Relaxed surfaces of NaAgF4 (Cmc21)

Miller indices refer to the conventional cell with roughly a = 5.6 Å, b = 11.5 Å, c = 5.3 Å. A slab's termination, or an adsorbate's site, needn't be the most stable one. Unless it was free, the lattice is the bulk crystal's, which may come from another functional.

A (010) slab (4 Ag, 16 F and 4 Na atoms), relaxed in r2SCAN+rVV10 with the first 8 atoms held:
24
Lattice="5.1968 0 0 0 5.4334 0 0 0 25.4711" pbc="T T F"
Na 2.517 2.717 11.015
Ag 0.026 0 11.205
F 1.024 1.309 12.139
F 1.024 4.124 12.139
F 3.623 1.407 13.332
F 3.623 4.026 13.332
Ag 2.625 2.717 14.266
Na 5.115 0 14.456
F 3.704 1.323 7.512
F 3.704 4.11 7.512
Ag 2.671 0 8.397
Na 5.061 2.717 8.622
F 1.573 1.339 9.269
F 1.573 4.095 9.269
F 4.168 1.337 10.302
F 4.168 4.097 10.302
F 1.569 1.38 15.169
F 1.569 4.054 15.169
F 4.172 1.378 16.202
F 4.172 4.055 16.202
Na 2.462 0 16.849
Ag 0.072 2.717 17.074
F 1.105 1.394 17.959
F 1.105 4.04 17.959

A (010) slab (6 Ag, 24 F and 6 Na atoms), relaxed in r2SCAN+rVV10 with the first 16 atoms held:
36
Lattice="5.1968 0 0 0 5.4334 0 0 0 31.3928" pbc="T T F"
F 1.024 1.309 12.139
F 1.024 4.124 12.139
F 3.623 1.407 13.332
F 3.623 4.026 13.332
Ag 2.625 2.717 14.266
Na 5.115 0 14.456
F 1.602 1.39 15.188
F 1.602 4.044 15.188
F 4.2 1.39 16.205
F 4.2 4.044 16.205
Na 2.517 0 16.937
Ag 0.026 2.717 17.127
F 1.024 1.407 18.061
F 1.024 4.026 18.061
F 3.623 1.309 19.254
F 3.623 4.124 19.254
F 3.653 1.323 7.529
F 3.653 4.11 7.529
Ag 2.615 0 8.406
Na 4.994 2.717 8.647
F 1.51 1.339 9.267
F 1.51 4.095 9.267
F 4.105 1.335 10.336
F 4.105 4.098 10.336
Na 2.425 2.717 11.004
Ag 5.173 0 11.227
Ag 2.575 0 20.166
Na 5.023 2.717 20.388
F 1.506 1.335 21.057
F 1.506 4.098 21.057
F 4.108 1.339 22.126
F 4.108 4.095 22.126
Na 2.395 2.717 22.746
Ag 0.016 0 22.986
F 1.055 1.323 23.864
F 1.055 4.11 23.864
